Relaxed structures: La2Cr2C3

In La2Cr2C3, every Cr atom was replaced by V, Mo or W. Each began in the structure of La2Cr2C3, and the atoms and the lattice relaxed within its symmetry.

La2Cr2C3 (C2/m), relaxed in PBEsol (Quantum ESPRESSO):
{"group": "C2/m", "cell": {"a": 10.227, "b": 3.562, "c": 5.849, "beta": 104.62}, "sites": [["C", "2a", 0, 0, 0], ["C", "4i", 0.1962, 0.5, 0.8023], ["Cr", "4i", 0.1612, 0, 0.9065], ["La", "4i", 0.0971, 0.5, 0.3236]]}

La2Cr2C3 (C2/m), relaxed in GAM (VASP):
{"group": "C2/m", "cell": {"a": 10.351, "b": 3.56, "c": 5.988, "beta": 103.85}, "sites": [["C", "2a", 0, 0, 0], ["C", "4i", 0.2001, 0.5, 0.8066], ["Cr", "4i", 0.1611, 0, 0.9098], ["La", "4i", 0.0983, 0.5, 0.3268]]}

La2Cr2C3 (C2/m), relaxed in WC (SIESTA):
{"group": "C2/m", "cell": {"a": 10.285, "b": 3.573, "c": 5.874, "beta": 104.86}, "sites": [["C", "2a", 0, 0, 0], ["C", "4i", 0.1959, 0.5, 0.8016], ["Cr", "4i", 0.1611, 0, 0.906], ["La", "4i", 0.0981, 0.5, 0.3235]]}

La2V2C3 (C2/m), relaxed in PBEsol (Quantum ESPRESSO):
{"group": "C2/m", "cell": {"a": 10.57, "b": 3.622, "c": 5.882, "beta": 105.11}, "sites": [["C", "2a", 0, 0, 0], ["C", "4i", 0.1998, 0.5, 0.7926], ["La", "4i", 0.0976, 0.5, 0.3222], ["V", "4i", 0.1603, 0, 0.8988]]}

La2V2C3 (C2/m), relaxed in GAM (VASP):
{"group": "C2/m", "cell": {"a": 10.687, "b": 3.658, "c": 5.979, "beta": 104.29}, "sites": [["C", "2a", 0, 0, 0], ["C", "4i", 0.2005, 0.5, 0.8016], ["La", "4i", 0.098, 0.5, 0.3251], ["V", "4i", 0.1602, 0, 0.9014]]}

La2V2C3 (C2/m), relaxed in WC (SIESTA):
{"group": "C2/m", "cell": {"a": 10.647, "b": 3.631, "c": 5.897, "beta": 105.28}, "sites": [["C", "2a", 0, 0, 0], ["C", "4i", 0.2002, 0.5, 0.7914], ["La", "4i", 0.0985, 0.5, 0.3217], ["V", "4i", 0.1598, 0, 0.8978]]}

La2Mo2C3 (C2/m), relaxed in PBEsol (Quantum ESPRESSO):
{"group": "C2/m", "cell": {"a": 11.484, "b": 4.099, "c": 5.521, "beta": 115.07}, "sites": [["C", "2a", 0, 0, 0], ["C", "4i", 0.1502, 0.5, 0.8478], ["La", "4i", 0.1001, 0.5, 0.3383], ["Mo", "4i", 0.1561, 0, 0.9165]]}

La2Mo2C3 (C2/m), relaxed in GAM (VASP):
{"group": "C2/m", "cell": {"a": 11.38, "b": 4.117, "c": 5.702, "beta": 114.35}, "sites": [["C", "2a", 0, 0, 0], ["C", "4i", 0.1539, 0.5, 0.8459], ["La", "4i", 0.1033, 0.5, 0.3417], ["Mo", "4i", 0.1558, 0, 0.9126]]}

La2Mo2C3 (C2/m), relaxed in WC (SIESTA):
{"group": "C2/m", "cell": {"a": 11.544, "b": 4.114, "c": 5.557, "beta": 115.34}, "sites": [["C", "2a", 0, 0, 0], ["C", "4i", 0.1497, 0.5, 0.8457], ["La", "4i", 0.1014, 0.5, 0.3398], ["Mo", "4i", 0.1561, 0, 0.9162]]}

La2W2C3 (C2/m), relaxed in PBEsol (Quantum ESPRESSO):
{"group": "C2/m", "cell": {"a": 11.55, "b": 4.107, "c": 5.526, "beta": 115.31}, "sites": [["C", "2a", 0, 0, 0], ["C", "4i", 0.1489, 0.5, 0.8532], ["La", "4i", 0.1002, 0.5, 0.3416], ["W", "4i", 0.1562, 0, 0.9174]]}

La2W2C3 (C2/m), relaxed in GAM (VASP):
{"group": "C2/m", "cell": {"a": 11.405, "b": 4.108, "c": 5.71, "beta": 114.52}, "sites": [["C", "2a", 0, 0, 0], ["C", "4i", 0.1518, 0.5, 0.8511], ["La", "4i", 0.1041, 0.5, 0.3468], ["W", "4i", 0.156, 0, 0.9135]]}

La2W2C3 (C2/m), relaxed in WC (SIESTA):
{"group": "C2/m", "cell": {"a": 11.599, "b": 4.118, "c": 5.563, "beta": 115.43}, "sites": [["C", "2a", 0, 0, 0], ["C", "4i", 0.1489, 0.5, 0.8523], ["La", "4i", 0.1014, 0.5, 0.3434], ["W", "4i", 0.1563, 0, 0.9177]]}

La2V2C3 (C2/m), held on the lattice of La2Cr2C3, relaxed in r2SCAN (VASP):
{"group": "C2/m", "cell": {"a": 10.371, "b": 3.595, "c": 5.901, "beta": 104.65}, "sites": [["C", "2a", 0, 0, 0], ["C", "4i", 0.2021, 0.5, 0.7897], ["La", "4i", 0.0974, 0.5, 0.3255], ["V", "4i", 0.1606, 0, 0.8973]]}

La2V2C3 (C2/m), held on the lattice of La2Cr2C3, relaxed in PBEsol (Quantum ESPRESSO):
{"group": "C2/m", "cell": {"a": 10.227, "b": 3.563, "c": 5.849, "beta": 104.62}, "sites": [["C", "2a", 0, 0, 0], ["C", "4i", 0.2035, 0.5, 0.7874], ["La", "4i", 0.0977, 0.5, 0.326], ["V", "4i", 0.161, 0, 0.8954]]}

La2V2C3 (C2/m), held on the lattice of La2Cr2C3, relaxed in GAM (VASP):
{"group": "C2/m", "cell": {"a": 10.353, "b": 3.557, "c": 5.992, "beta": 103.91}, "sites": [["C", "2a", 0, 0, 0], ["C", "4i", 0.2049, 0.5, 0.7927], ["La", "4i", 0.0981, 0.5, 0.3284], ["V", "4i", 0.1609, 0, 0.8993]]}

La2V2C3 (C2/m), held on the lattice of La2Cr2C3, relaxed in WC (SIESTA):
{"group": "C2/m", "cell": {"a": 10.282, "b": 3.574, "c": 5.874, "beta": 104.84}, "sites": [["C", "2a", 0, 0, 0], ["C", "4i", 0.2034, 0.5, 0.7863], ["La", "4i", 0.0984, 0.5, 0.3253], ["V", "4i", 0.1607, 0, 0.895]]}
